Relaxed surfaces of MgNb3O8 (Cm)

Miller indices refer to the conventional cell with roughly a = 12.9 Å, b = 3.9 Å, c = 6.9 Å, beta = 107.0°. A slab's termination, or an adsorbate's site, needn't be the most stable one. Unless it was free, the lattice is the bulk crystal's, which may come from another functional.

A (010) slab with N added as an adsorbate (8 Mg, 1 N, 24 Nb and 64 O atoms, net moment 1.3 μB), relaxed in RPBE with the first 60 atoms held:
97
Lattice="6.8946 0 0 -0.3258 24.2665 0 0 0 22.7402" pbc="T T F"
O 2.047 19.415 5.366
O 5.787 20.076 5.698
O 4.597 23.792 5.675
O 0.855 22.417 5.774
O 1.966 0.73 5.971
O 6.201 2.092 6.022
O 4.388 17.581 6.009
Mg 6.864 0.086 6.074
Nb 0.687 20.565 6.119
Nb 3.893 19.628 6.193
Nb 2.919 23.414 6.213
O 3.391 21.391 6.451
Nb 6.094 2.471 7.747
O 4.75 15.035 7.686
Nb 4.665 16.957 7.736
O 6.097 4.422 7.811
Nb 2.425 1.204 7.86
O 1.366 3.047 7.95
O 3.022 5.444 7.869
O 0.659 13.994 7.937
O 0.803 20.108 7.917
O 4.146 2.013 7.995
O 6.121 11.437 8.017
O 6.4 17.37 8.045
O 3.749 18.995 8.043
O 0.233 0.666 8.09
O 3.587 12.862 8.109
O 2.543 16.381 8.061
Mg 4.987 6.184 8.154
O 0.361 6.799 8.194
Nb 5.726 13.205 8.216
O 2.576 23.455 8.152
Nb 1.311 5.01 8.263
Nb 2.483 14.445 8.328
O 4.371 8.163 8.356
Mg 1.345 17.968 8.389
Mg 6.876 0.019 10.12
O 2.236 0.814 10.12
O 6.158 2.12 10.12
O 1.095 5.235 10.12
O 5.387 6.727 10.12
Nb 0.575 7.307 10.12
O 2.353 8.004 10.12
Nb 4.233 8.49 10.12
O 6.616 9.072 10.12
O 4.293 10.347 10.12
Nb 6.554 11.039 10.12
O 1.392 11.406 10.12
Mg 3.265 12.153 10.12
O 5.52 12.947 10.12
O 2.548 14.253 10.12
O 4.379 17.368 10.12
O 1.777 18.861 10.12
Nb 3.859 19.44 10.12
O 5.637 20.137 10.12
Nb 0.623 20.624 10.12
O 3.006 21.206 10.12
O 0.682 22.48 10.12
Nb 2.943 23.172 10.12
O 4.676 23.54 10.12
Nb 6.092 2.328 11.917
O 0.764 20.294 11.882
Nb 2.434 1.124 12.038
Mg 5.082 5.896 12.017
Nb 4.594 17.131 11.979
O 3.646 18.924 12.041
O 0.322 0.751 12.136
O 3.189 5.266 12.091
O 0.494 6.827 12.144
O 6.218 11.311 12.077
Mg 1.382 18.308 12.09
O 2.601 23.599 12.125
O 6.237 4.232 12.187
O 3.526 12.794 12.157
O 4.295 1.886 12.317
O 4.281 8.216 12.258
O 0.552 14.129 12.258
O 4.661 15.174 12.303
Nb 5.728 13.324 12.392
O 2.499 16.541 12.448
O 6.305 17.572 12.369
Nb 1.48 4.852 12.481
Nb 2.506 14.58 12.525
O 1.574 2.922 12.583
O 0.075 9.203 13.799
Nb 6.515 11.253 14.026
N 5.465 6.757 14.132
Nb 0.517 7.447 14.089
Nb 4.279 8.42 14.102
O 1.282 5.49 14.205
Mg 3.275 12.155 14.196
O 2.605 14.196 14.244
O 5.264 12.872 14.269
O 4.56 10.314 14.506
O 2.527 7.985 14.553
O 1.307 11.61 14.571
O 5.812 7.368 15.436

A (010) slab (8 Mg, 24 Nb and 64 O atoms), relaxed in RPBE with the first 60 atoms held:
96
Lattice="6.8946 0 0 -0.3258 24.2665 0 0 0 22.7402" pbc="T T F"
O 2.047 19.415 5.366
O 5.787 20.076 5.698
O 4.597 23.792 5.675
O 0.855 22.417 5.774
O 1.966 0.73 5.971
O 6.201 2.092 6.022
O 4.388 17.581 6.009
Mg 6.864 0.086 6.074
Nb 0.687 20.565 6.119
Nb 3.893 19.628 6.193
Nb 2.919 23.414 6.213
O 3.391 21.391 6.451
Nb 6.094 2.471 7.747
O 4.75 15.035 7.686
Nb 4.665 16.957 7.736
O 6.097 4.422 7.811
Nb 2.425 1.204 7.86
O 1.366 3.047 7.95
O 3.022 5.444 7.869
O 0.659 13.994 7.937
O 0.803 20.108 7.917
O 4.146 2.013 7.995
O 6.121 11.437 8.017
O 6.4 17.37 8.045
O 3.749 18.995 8.043
O 0.233 0.666 8.09
O 3.587 12.862 8.109
O 2.543 16.381 8.061
Mg 4.987 6.184 8.154
O 0.361 6.799 8.194
Nb 5.726 13.205 8.216
O 2.576 23.455 8.152
Nb 1.311 5.01 8.263
Nb 2.483 14.445 8.328
O 4.371 8.163 8.356
Mg 1.345 17.968 8.389
Mg 6.876 0.019 10.12
O 2.236 0.814 10.12
O 6.158 2.12 10.12
O 1.095 5.235 10.12
O 5.387 6.727 10.12
Nb 0.575 7.307 10.12
O 2.353 8.004 10.12
Nb 4.233 8.49 10.12
O 6.616 9.072 10.12
O 4.293 10.347 10.12
Nb 6.554 11.039 10.12
O 1.392 11.406 10.12
Mg 3.265 12.153 10.12
O 5.52 12.947 10.12
O 2.548 14.253 10.12
O 4.379 17.368 10.12
O 1.777 18.861 10.12
Nb 3.859 19.44 10.12
O 5.637 20.137 10.12
Nb 0.623 20.624 10.12
O 3.006 21.206 10.12
O 0.682 22.48 10.12
Nb 2.943 23.172 10.12
O 4.676 23.54 10.12
Mg 4.955 5.83 11.846
Nb 6.108 2.303 11.912
O 0.759 20.297 11.883
Nb 2.468 1.042 12.025
Nb 4.594 17.144 11.978
O 0.311 0.722 12.132
O 6.183 11.321 12.091
Mg 1.378 18.317 12.087
O 3.643 18.926 12.053
O 6.149 4.242 12.176
O 3.115 5.231 12.183
O 0.449 6.861 12.197
O 3.517 12.799 12.155
O 4.283 1.838 12.323
O 4.407 7.971 12.322
O 0.535 14.142 12.253
O 4.648 15.18 12.297
O 2.491 23.543 12.251
Nb 5.708 13.333 12.39
O 2.482 16.552 12.429
O 6.306 17.577 12.369
O 1.461 2.901 12.521
Nb 1.379 4.817 12.481
Nb 2.484 14.604 12.499
O 0.113 9.249 13.794
Nb 0.596 7.478 14.047
Nb 6.53 11.272 14.029
Nb 4.284 8.425 14.119
O 1.104 5.449 14.215
Mg 3.249 12.22 14.17
O 2.591 14.226 14.225
O 5.248 12.854 14.276
O 2.496 7.939 14.541
O 4.462 10.27 14.466
O 1.312 11.654 14.57
O 5.645 7.274 14.871

A (110) slab (4 Mg, 12 Nb and 32 O atoms, net moment 0.4 μB), relaxed in r2SCAN with the first 22 atoms held:
48
Lattice="6.5984 0 0 -1.8644 6.4971 0 0 0 28.7241" pbc="T T F"
O 3.501 6.428 11.56
Nb 5.331 2.043 11.737
O -1.082 3.914 11.965
Nb -1.174 5.826 12.11
O 0.582 1.653 12.29
O 0.511 6.338 12.684
Nb 2.355 2.121 12.889
O 2.249 3.877 13.007
Mg 2.418 5.83 13.23
O 4.361 1.615 13.459
O 4.516 5.703 13.876
O 2.154 1.689 14.848
O 2.333 6.094 15.289
Nb 4.163 1.708 15.466
O 4.348 3.579 15.694
Nb 4.256 5.491 15.839
O 6.012 1.318 16.018
O -0.657 6.003 16.413
Nb 1.187 1.786 16.618
O 1.08 3.543 16.736
Mg 1.249 5.495 16.959
O 3.193 1.28 17.188
O 4.581 2.555 7.409
O 0.038 0.367 7.803
O 0.072 4.443 7.939
Nb -0.212 2.464 7.955
O 1.757 2.107 8.368
Nb -0.131 6.225 8.472
O 3.513 0.289 8.786
Nb 3.495 2.529 9.053
O 3.412 4.288 9.276
Mg 3.471 6.24 9.46
O 5.543 1.98 9.685
O -0.862 6.013 10.139
O 3.355 2.056 11.036
O 3.369 5.364 17.577
O 0.976 1.438 18.565
O 1.126 5.71 18.933
Nb 3.052 1.289 19.287
O 3.248 3.164 19.388
O 4.863 0.879 19.723
Nb 3.058 5.091 19.654
Nb 0.159 1.321 20.297
O 4.76 5.662 20.39
Mg 0.116 5.035 20.596
O -0.12 3.008 20.814
O 2.049 0.796 20.859
O 2.064 4.941 21.13

A (001) slab (4 Mg, 12 Nb and 32 O atoms, net moment 1.3 μB), relaxed in r2SCAN with the first 20 atoms held:
48
Lattice="6.5984 0 0 2.3369 7.4877 0 0 0 25.9529" pbc="T T F"
Nb 3.027 1.112 11.53
Nb 4.196 4.856 11.53
O 3.287 3.086 11.566
Mg 1.189 3.741 11.635
O 4.456 6.829 11.566
Mg 2.358 7.485 11.635
O 4.713 0.586 12.092
O 1.104 1.713 12.082
O 5.881 4.33 12.092
O 2.273 5.457 12.082
O 2.919 1.141 13.861
O 1.268 3.717 13.928
O 4.087 4.885 13.861
O 2.436 7.461 13.928
O 5.66 2.34 14.126
O 6.828 6.084 14.126
Nb 1.07 1.726 14.2
Nb 2.238 5.47 14.2
Nb 4.692 0.586 14.381
Nb 5.861 4.33 14.381
O 4.761 0.574 7.29
O 1.013 1.742 7.317
O 5.929 4.318 7.29
O 2.182 5.485 7.317
O 3.161 3.126 7.414
O 4.329 6.87 7.414
Nb 3.016 1.117 7.762
Nb 4.184 4.861 7.762
Nb 6.593 0.005 7.864
Nb 7.761 3.749 7.864
O 6.489 0.038 9.612
O 3.104 1.089 9.589
O 7.658 3.782 9.612
O 4.272 4.833 9.589
O 1.313 1.649 15.984
O 2.481 5.393 15.984
O 4.58 0.624 16.134
O 5.748 4.368 16.134
O 1.497 3.645 17.838
O 2.666 7.389 17.838
Nb 1.188 1.694 17.978
Nb 2.356 5.438 17.978
Mg 4.759 0.577 18.275
Mg 5.927 4.32 18.275
O 2.781 1.192 18.674
O 6.05 2.228 18.671
O 3.949 4.935 18.673
O 7.219 5.972 18.671

A (111) slab (8 Mg, 24 Nb and 64 O atoms), relaxed in r2SCAN with the first 38 atoms held:
96
Lattice="9.7636 0 0 -1.8004 10.5162 0 0 0 28.1267" pbc="T T F"
Nb 2.25 2.089 11.545
Nb 6.232 7.347 11.545
O 6.11 2.47 11.956
O 0.328 7.728 11.956
O 3.408 3.327 12.292
O 7.39 8.586 12.292
Mg 0.009 0.017 12.534
Nb 7.087 4.242 12.525
Mg 3.99 5.275 12.534
Nb 1.305 9.5 12.525
O 3.748 0.822 12.808
O 7.73 6.08 12.808
O 0.942 1.943 13.038
O 4.924 7.201 13.038
Nb 4.921 2.161 13.554
O 8.423 3.463 13.618
Nb -0.861 7.419 13.554
O 2.641 8.721 13.618
O 5.546 4.195 13.829
O -0.236 9.453 13.829
O 9.12 0.407 14.469
O 6.033 1.18 14.509
O 3.338 5.665 14.469
O 0.251 6.439 14.509
Nb -0.111 2.419 14.658
Nb 3.87 7.677 14.658
O 3.748 2.799 15.07
O 7.73 8.057 15.07
O 1.047 3.657 15.406
O 5.028 8.915 15.406
Mg 7.411 0.346 15.648
Nb 4.725 4.571 15.638
Mg 1.629 5.604 15.648
Nb -1.057 9.829 15.638
O 1.387 1.152 15.922
O 5.368 6.41 15.922
O 8.344 2.273 16.152
O 2.562 7.531 16.152
O 4.077 2.333 7.057
O 8.058 7.591 7.057
O 8.187 4.961 8.31
O 2.405 10.219 8.31
Nb 4.6 1.667 8.541
Nb -1.182 6.925 8.541
O 8.671 2.126 8.966
O 2.889 7.384 8.966
O 5.856 2.986 9.232
O 0.074 8.244 9.232
O 6.317 0.437 9.437
Nb -0.353 3.791 9.405
O 0.535 5.695 9.437
Nb 3.628 9.049 9.405
Mg 6.503 4.841 9.505
Mg 0.721 10.099 9.505
O 3.143 1.598 9.792
O 7.124 6.856 9.792
Nb 7.305 1.773 10.369
Nb 1.523 7.032 10.369
O 1.094 3.182 10.55
O 5.075 8.44 10.55
O 8.009 3.86 10.753
O 2.227 9.118 10.753
O 1.721 0.057 11.317
O 5.702 5.315 11.317
O 8.347 0.839 11.447
O 2.566 6.098 11.447
Nb 2.613 2.404 16.682
O 6.144 3.901 16.674
Nb 6.595 7.662 16.682
O 0.362 9.16 16.674
O 3.225 4.409 17.052
O 7.207 9.667 17.052
O 6.786 0.708 17.499
O 3.744 1.309 17.472
O 1.004 5.966 17.499
O 7.726 6.567 17.472
Nb 7.243 2.809 17.819
Nb 1.461 8.067 17.819
O 1.734 2.89 18.531
O 5.716 8.148 18.531
Mg 5.13 0.688 18.692
Nb 2.224 4.992 18.694
Mg -0.652 5.946 18.692
Nb 6.206 10.25 18.694
O 8.816 1.552 18.803
O 8.352 4.054 18.818
O 3.034 6.81 18.803
O 2.57 9.312 18.818
O 5.941 2.486 19.024
O 0.159 7.744 19.024
Nb 0.126 2.94 19.657
Nb 4.107 8.198 19.657
O 0.798 4.863 19.922
O 4.78 10.121 19.922
O 0.287 2.352 21.249
O 4.269 7.61 21.249

A (20-3) slab (10 Mg, 30 Nb and 80 O atoms, net moment 1.3 μB), relaxed in r2SCAN with the first 64 atoms held:
120
Lattice="7.8439 0 0 -1.9474 18.1373 0 0 0 29.0077" pbc="T T F"
O 0 4.126 11.617
O 3.922 4.126 11.617
O 1.972 16.088 11.885
O 5.894 16.088 11.885
Nb 0.011 15.784 12.04
Nb 3.933 15.784 12.04
O 1.972 9.173 12.069
O 5.894 9.173 12.069
O 0.011 13.934 12.145
O 3.933 13.934 12.145
Nb 1.973 7.251 12.247
Nb 5.895 7.251 12.247
O 0.011 6.968 12.628
O 3.933 6.968 12.628
O 0.002 0.845 12.809
O 3.923 0.845 12.809
O 1.966 11.585 13.053
O 5.888 11.585 13.053
Nb -0.001 4.979 13.308
Nb 3.921 4.979 13.308
Mg 0.005 12.233 13.284
Mg 3.927 12.233 13.284
O 1.961 5.454 13.418
O 5.883 5.454 13.418
O 0.009 16.379 13.865
O 3.931 16.379 13.865
O 0.006 10.204 14.132
O 3.928 10.204 14.132
O 0.006 3.288 14.317
O 3.928 3.288 14.317
Nb 1.967 9.899 14.287
Nb 5.889 9.899 14.287
O 1.967 8.05 14.392
O 5.889 8.05 14.392
Nb 0.007 1.367 14.494
Nb 3.929 1.367 14.494
O 1.967 1.083 14.876
O 5.889 1.083 14.876
O 0.01 13.098 15.057
O 3.932 13.098 15.057
O 0 5.701 15.3
O 3.922 5.701 15.3
Mg 1.961 6.349 15.531
Mg 5.883 6.349 15.531
Nb 0.007 17.232 15.555
Nb 3.929 17.232 15.555
O 1.97 17.707 15.666
O 5.891 17.707 15.666
O 1.965 10.494 16.112
O 5.887 10.494 16.112
O 1.962 4.32 16.379
O 5.884 4.32 16.379
Nb 0.001 4.015 16.534
Nb 3.923 4.015 16.534
O 0.001 2.165 16.64
O 3.923 2.165 16.64
O 0.015 15.541 16.564
O 3.937 15.541 16.564
Nb 0.016 13.62 16.742
Nb 3.938 13.62 16.742
O 1.975 13.336 17.123
O 5.897 13.336 17.123
O 1.966 7.214 17.304
O 5.888 7.214 17.304
O 0.062 9.34 7.155
O 3.984 9.34 7.155
Nb 1.972 9.058 7.669
Nb 5.893 9.058 7.669
O 1.996 7.332 7.966
O 5.918 7.332 7.965
O 0.008 4.79 8.537
O 3.93 4.789 8.536
Mg 1.97 5.481 8.825
Mg 5.893 5.481 8.824
O 2.001 9.97 9.265
O 5.923 9.97 9.264
O 0.004 1.541 9.733
O 3.927 1.541 9.733
Nb 0.009 3.338 9.829
Nb 3.931 3.338 9.828
O 1.968 3.637 9.805
O 5.89 3.637 9.805
O 1.967 6.598 10.623
O 5.889 6.598 10.623
O 0.011 17.237 10.738
O 3.933 17.237 10.738
Mg 1.973 17.972 10.855
Mg 5.895 17.972 10.855
O 0.014 11.215 11.042
O 3.936 11.215 11.041
Nb 1.863 10.848 11.071
Nb 5.784 10.849 11.07
O -0.008 18.057 17.366
O 3.914 18.057 17.366
Mg -0.028 0.509 17.717
Mg 3.894 0.509 17.717
Nb 1.988 11.242 17.784
Nb 5.91 11.241 17.782
O 0.023 11.855 17.942
O 3.95 11.855 17.942
O 0.026 4.809 18.306
O 3.948 4.809 18.306
O 2.07 9.752 18.849
O 5.991 9.753 18.849
Nb 2.056 7.698 18.993
Nb 5.978 7.697 18.993
O 3.763 1.406 19.559
O 7.685 1.406 19.559
O 0.067 7.742 19.684
O 3.989 7.743 19.685
Nb -0.124 5.707 19.891
Nb 3.799 5.708 19.891
O 1.87 6.084 20.307
O 5.792 6.084 20.308
O -0.213 3.974 20.947
O 3.709 3.974 20.946
Nb -0.21 2.156 21.144
Nb 3.711 2.156 21.144
O 1.795 1.879 21.689
O 5.717 1.878 21.689

A (60-1) slab (10 Mg, 30 Nb and 80 O atoms, net moment 2 μB), relaxed in r2SCAN with the first 30 atoms held:
120
Lattice="7.8439 0 0 1.9626 19.4184 0 0 0 23.8867" pbc="T T F"
O 1.956 5.964 10.133
O 5.878 5.964 10.133
O 1.957 1.959 10.2
O 5.878 1.959 10.2
O 3.921 14.816 11.588
O 7.843 14.816 11.588
O 3.916 10.553 11.75
O 7.838 10.553 11.75
Mg 3.916 12.848 11.719
Mg 7.838 12.848 11.719
Nb 3.927 16.573 11.742
Nb 7.849 16.573 11.742
O 3.918 6.441 11.819
O 7.84 6.441 11.819
O 3.921 18.861 11.813
O 7.843 18.861 11.813
O 1.962 4.141 11.995
O 5.884 4.141 11.995
Nb 1.954 10.272 12.147
Nb 5.876 10.272 12.147
O 1.964 16.819 12.148
O 5.886 16.819 12.148
Nb 1.957 6.469 12.16
Nb 5.879 6.469 12.16
O 1.955 12.389 12.232
O 5.877 12.389 12.232
O 1.955 8.384 12.299
O 5.877 8.384 12.299
O 1.958 1.823 13.687
O 5.88 1.823 13.687
O 3.919 4.376 6.006
O 7.841 4.374 6.005
O 3.918 1.649 6.932
O 7.84 1.649 6.932
Nb 3.919 3.395 7.402
Nb 7.841 3.395 7.401
O 1.958 17.153 7.528
O 5.88 17.153 7.528
O 1.958 12.926 7.6
O 5.88 12.925 7.6
Mg 1.957 19.283 7.653
Mg 5.879 19.283 7.653
O 3.92 14.936 7.827
O 7.842 14.937 7.828
O 3.921 10.863 7.85
O 7.843 10.863 7.851
O 1.957 3.678 8.033
O 5.88 3.678 8.033
Nb 3.93 12.911 8.013
Nb 7.852 12.911 8.013
Nb 3.915 16.79 7.984
Nb 7.837 16.79 7.984
O 3.919 18.921 8.008
O 7.84 18.921 8.008
O 3.921 8.337 9.31
O 7.843 8.337 9.311
Nb 3.922 10.107 9.527
Nb 7.844 10.107 9.527
O 3.919 4.168 9.579
O 7.841 4.168 9.581
O 3.917 0.027 9.717
O 7.84 0.027 9.717
Mg 3.918 6.42 9.795
Mg 7.84 6.42 9.795
O 3.926 12.592 9.764
O 7.849 12.592 9.765
O 3.922 17.059 9.849
O 7.844 17.06 9.85
O 1.962 10.342 10.029
O 5.884 10.343 10.029
Nb 1.956 0.064 10.061
Nb 5.878 0.063 10.061
Nb 1.958 3.867 10.082
Nb 5.88 3.866 10.082
Mg 3.924 19.318 13.686
Mg 7.846 19.318 13.686
Nb 1.961 3.573 13.908
Nb 5.883 3.573 13.908
O 3.922 3.944 13.949
O 7.844 3.943 13.948
O 1.958 5.918 13.934
O 5.879 5.918 13.935
O 3.919 12.93 13.909
O 7.841 12.929 13.909
O 3.925 16.974 13.878
O 7.847 16.975 13.879
O 1.871 10.468 14.095
O 5.791 10.468 14.095
O 1.963 19.013 14.126
O 5.885 19.012 14.126
Nb 1.961 12.929 14.282
Nb 5.883 12.929 14.282
Nb 1.963 16.734 14.381
Nb 5.886 16.733 14.381
O 1.961 14.878 14.502
O 5.884 14.877 14.501
Nb 3.927 3.792 15.934
Nb 7.849 3.794 15.934
Mg 1.972 6.373 15.894
Mg 5.89 6.373 15.894
Nb 3.923 0.033 16.003
Nb 7.845 0.035 16.003
Nb 1.8 10.104 15.963
Nb 5.722 10.104 15.964
O 1.983 12.252 15.953
O 5.906 12.252 15.952
O 3.925 19.329 15.971
O 7.847 19.329 15.971
O 1.966 3.855 16.079
O 5.887 3.854 16.079
O 1.964 8.31 16.062
O 5.882 8.31 16.062
O 1.964 17.355 16.106
O 5.886 17.354 16.106
O 3.928 5.639 16.361
O 7.849 5.639 16.361
O 3.919 10.272 16.408
O 7.84 10.269 16.405
O 3.924 1.87 16.504
O 7.847 1.871 16.507

A (60-1) slab (10 Mg, 30 Nb and 80 O atoms, net moment 3.8 μB), relaxed in r2SCAN with the first 30 atoms held:
120
Lattice="7.8439 0 0 1.9626 19.4184 0 0 0 23.8867" pbc="T T F"
O 1.956 5.964 10.133
O 5.878 5.964 10.133
O 1.957 1.959 10.2
O 5.878 1.959 10.2
O 3.921 14.816 11.588
O 7.843 14.816 11.588
O 3.916 10.553 11.75
O 7.838 10.553 11.75
Mg 3.916 12.848 11.719
Mg 7.838 12.848 11.719
Nb 3.927 16.573 11.742
Nb 7.849 16.573 11.742
O 3.918 6.441 11.819
O 7.84 6.441 11.819
O 3.921 18.861 11.813
O 7.843 18.861 11.813
O 1.962 4.141 11.995
O 5.884 4.141 11.995
Nb 1.954 10.272 12.147
Nb 5.876 10.272 12.147
O 1.964 16.819 12.148
O 5.886 16.819 12.148
Nb 1.957 6.469 12.16
Nb 5.879 6.469 12.16
O 1.955 12.389 12.232
O 5.877 12.389 12.232
O 1.955 8.384 12.299
O 5.877 8.384 12.299
O 1.958 1.823 13.687
O 5.88 1.823 13.687
O 3.921 4.287 5.964
O 7.842 4.288 5.964
O 3.924 1.604 6.971
O 7.846 1.604 6.97
Nb 3.92 3.359 7.392
Nb 7.842 3.358 7.392
O 1.967 12.823 7.54
O 5.889 12.823 7.54
O 1.975 17.058 7.586
O 5.897 17.058 7.586
Mg 1.972 19.224 7.684
Mg 5.894 19.224 7.685
O 3.942 10.779 7.805
O 7.864 10.779 7.805
O 3.931 14.794 7.919
O 7.853 14.794 7.919
O 1.959 3.683 8.023
O 5.881 3.683 8.023
Nb 3.8 12.878 7.985
Nb 7.721 12.878 7.985
Nb 3.95 16.718 7.971
Nb 7.872 16.718 7.971
O 3.932 18.903 8.072
O 7.854 18.903 8.072
O 3.913 8.325 9.319
O 7.835 8.325 9.319
Nb 3.921 10.107 9.485
Nb 7.843 10.107 9.485
O 3.919 4.145 9.593
O 7.841 4.145 9.593
O 0.004 0.035 9.747
O 3.926 0.035 9.747
Mg 3.917 6.42 9.795
Mg 7.839 6.42 9.795
O 3.847 12.469 9.757
O 7.769 12.47 9.757
O 3.934 17.117 9.9
O 7.856 17.117 9.9
Nb 1.965 0.04 10.056
Nb 5.887 0.04 10.056
Nb 1.958 3.842 10.067
Nb 5.88 3.842 10.067
O 1.953 10.287 10.055
O 5.875 10.287 10.055
Mg 3.924 19.318 13.677
Mg 7.846 19.318 13.677
Nb 1.962 3.576 13.888
Nb 5.884 3.576 13.888
O 3.923 3.885 13.945
O 7.845 3.885 13.945
O 1.96 5.902 13.939
O 5.881 5.902 13.939
O 3.919 12.939 13.905
O 7.841 12.939 13.905
O 3.925 16.971 13.888
O 7.847 16.971 13.888
O 1.864 10.45 14.084
O 5.786 10.45 14.083
O 1.963 19.023 14.146
O 5.885 19.023 14.146
Nb 1.961 12.943 14.282
Nb 5.883 12.943 14.282
Nb 1.964 16.744 14.398
Nb 5.886 16.744 14.398
O 1.962 14.883 14.516
O 5.884 14.883 14.516
Nb 3.926 3.774 15.949
Nb 7.848 3.775 15.949
Mg 1.972 6.359 15.902
Mg 5.893 6.359 15.902
O 1.987 12.238 15.947
O 5.909 12.237 15.946
Nb 3.923 0.029 16.02
Nb 7.845 0.03 16.02
O 1.965 3.865 16.041
O 5.887 3.865 16.04
Nb 1.8 10.099 15.958
Nb 5.722 10.098 15.958
O 3.925 19.367 16.007
O 7.846 19.367 16.007
O 1.964 8.304 16.063
O 5.886 8.304 16.062
O 1.964 17.372 16.129
O 5.885 17.372 16.129
O 3.928 5.624 16.389
O 7.85 5.624 16.39
O 3.92 10.26 16.393
O 7.842 10.26 16.393
O 3.924 1.892 16.534
O 7.846 1.892 16.535

A (310) slab (4 Mg, 12 Nb and 32 O atoms), relaxed in r2SCAN with the first 21 atoms held:
48
Lattice="6.7593 0 0 -1.8187 8.4213 0 0 0 26.6472" pbc="T T F"
O 0.274 4.57 11.221
Nb 3.208 1.945 11.385
Nb 2.313 4.981 11.626
O 4.926 2.227 11.668
O 4.06 5.505 12.134
Mg -0.003 2.75 12.186
Nb -0.836 5.838 12.456
O 2.168 3.28 12.704
O 1.428 6.246 12.847
O 2.848 0.797 13.007
O -0.703 4.243 13.64
O -0.808 7.164 13.749
O 0.273 1.832 14.029
Nb 1.389 7.628 14.193
Nb 2.312 2.244 14.434
O 3.107 7.91 14.477
O 4.06 2.768 14.942
Mg 6.756 0.012 14.994
Nb 5.923 3.1 15.264
O 2.168 0.543 15.512
O 1.427 3.508 15.656
O 2.742 6.536 7.442
O 0.401 7.995 8.247
O 1.297 4.238 8.288
O 4.673 4.606 8.625
Nb 2.875 4.984 8.843
Nb 2.344 7.752 8.759
O 5.965 0.099 8.994
Mg -0.318 4.495 9.259
Nb 1.016 0.066 9.68
O 3.21 0.568 10.166
O 2.319 6.515 10.174
O 2.876 3.484 10.302
O 0.948 1.541 10.827
O -0.803 7.003 10.762
O 1.142 6.611 15.912
O 6.022 1.473 16.374
O 5.015 7.331 16.635
O -0.75 4.312 16.753
Nb 1.316 4.98 17.003
Nb 0.52 8.016 17.404
O 3.001 4.941 17.598
Mg 4.884 5.641 17.788
Nb 6.036 0.059 17.899
O 4.01 0.208 17.888
O 0.238 6.342 18.233
O 1.112 0.692 18.331
O 4.207 7.116 19.051

A (10-1) slab (8 Mg, 24 Nb and 64 O atoms, net moment 1.8 μB), relaxed in r2SCAN with the first 48 atoms held:
96
Lattice="7.8439 0 0 -3.9133 12.4574 0 0 0 30.2448" pbc="T T F"
O -1.95 9.209 12.091
O 1.972 9.209 12.091
O 0 4.164 12.557
O 3.922 4.164 12.557
Nb -1.949 7.352 12.613
Nb 1.973 7.352 12.613
O -1.956 11.76 12.624
O 1.966 11.76 12.624
Mg 0.005 12.439 12.734
Mg 3.927 12.439 12.734
O 0.011 7.141 13.039
O 3.933 7.141 13.039
O 0.006 10.596 13.934
O 3.928 10.596 13.934
Nb -0.001 5.308 14.066
Nb 3.921 5.308 14.066
O 1.961 5.795 14.089
O 5.883 5.795 14.089
Nb -1.955 10.324 14.141
Nb 1.967 10.324 14.141
O 0.002 1.152 14.321
O 3.923 1.152 14.321
O -1.955 8.524 14.579
O 1.967 8.524 14.579
O 0.006 3.827 15.363
O 3.928 3.827 15.363
O -1.957 11.239 15.829
O 1.965 11.239 15.829
Nb 0.007 1.969 15.885
Nb 3.929 1.969 15.885
O 0 6.377 15.895
O 3.922 6.377 15.895
Mg -1.961 7.056 16.006
Mg 1.961 7.056 16.006
O 1.967 1.759 16.311
O 5.889 1.759 16.311
O 1.962 5.214 17.206
O 5.884 5.214 17.206
Nb -1.959 12.383 17.338
Nb 1.963 12.383 17.338
O -0.005 0.412 17.361
O 3.917 0.412 17.361
Nb 0.001 4.942 17.413
Nb 3.923 4.942 17.413
O -1.956 8.227 17.593
O 1.966 8.227 17.593
O 0.001 3.142 17.851
O 3.923 3.142 17.851
O 0.057 8.538 7.19
O 3.979 8.538 7.19
Nb -1.953 8.346 7.75
Nb 1.969 8.346 7.75
O -1.928 6.693 8.334
O 1.994 6.693 8.334
O -1.926 9.511 9.167
O 1.996 9.511 9.168
O 0.01 4.33 9.391
O 3.932 4.33 9.391
Mg 1.972 5.061 9.54
Mg 5.894 5.061 9.54
O 0.011 11.01 10.712
O 3.933 11.01 10.712
O 1.97 3.389 10.808
O 5.892 3.389 10.808
Nb -2.058 10.671 10.808
Nb 1.864 10.671 10.809
Nb 0.013 3.138 10.926
Nb 3.935 3.138 10.926
O -1.954 6.437 11.114
O 1.967 6.437 11.114
O 0.01 1.345 11.197
O 3.932 1.345 11.197
O -1.994 10.849 18.525
O 1.916 10.846 18.505
O 1.964 1.024 18.966
O 5.896 1.036 18.968
O -0.01 6.032 19.021
O 3.913 5.944 19.096
Nb 1.927 9.036 19.138
Nb -1.988 9.077 19.121
Mg 0.008 1.702 19.213
Mg 3.934 1.677 19.237
O 3.924 8.995 19.747
O -0.048 9.158 19.785
Nb 0.035 7.178 20.422
Nb 3.931 7.013 20.578
O -1.99 7.587 20.667
O 2.022 7.598 20.733
O 0.099 2.976 20.766
O 3.988 2.634 21.012
O 0.077 5.779 21.8
O 3.987 5.677 21.885
Nb 0.148 3.961 22.228
Nb 4.145 3.765 22.356
O 1.921 3.776 22.832
O 6.033 3.725 22.864
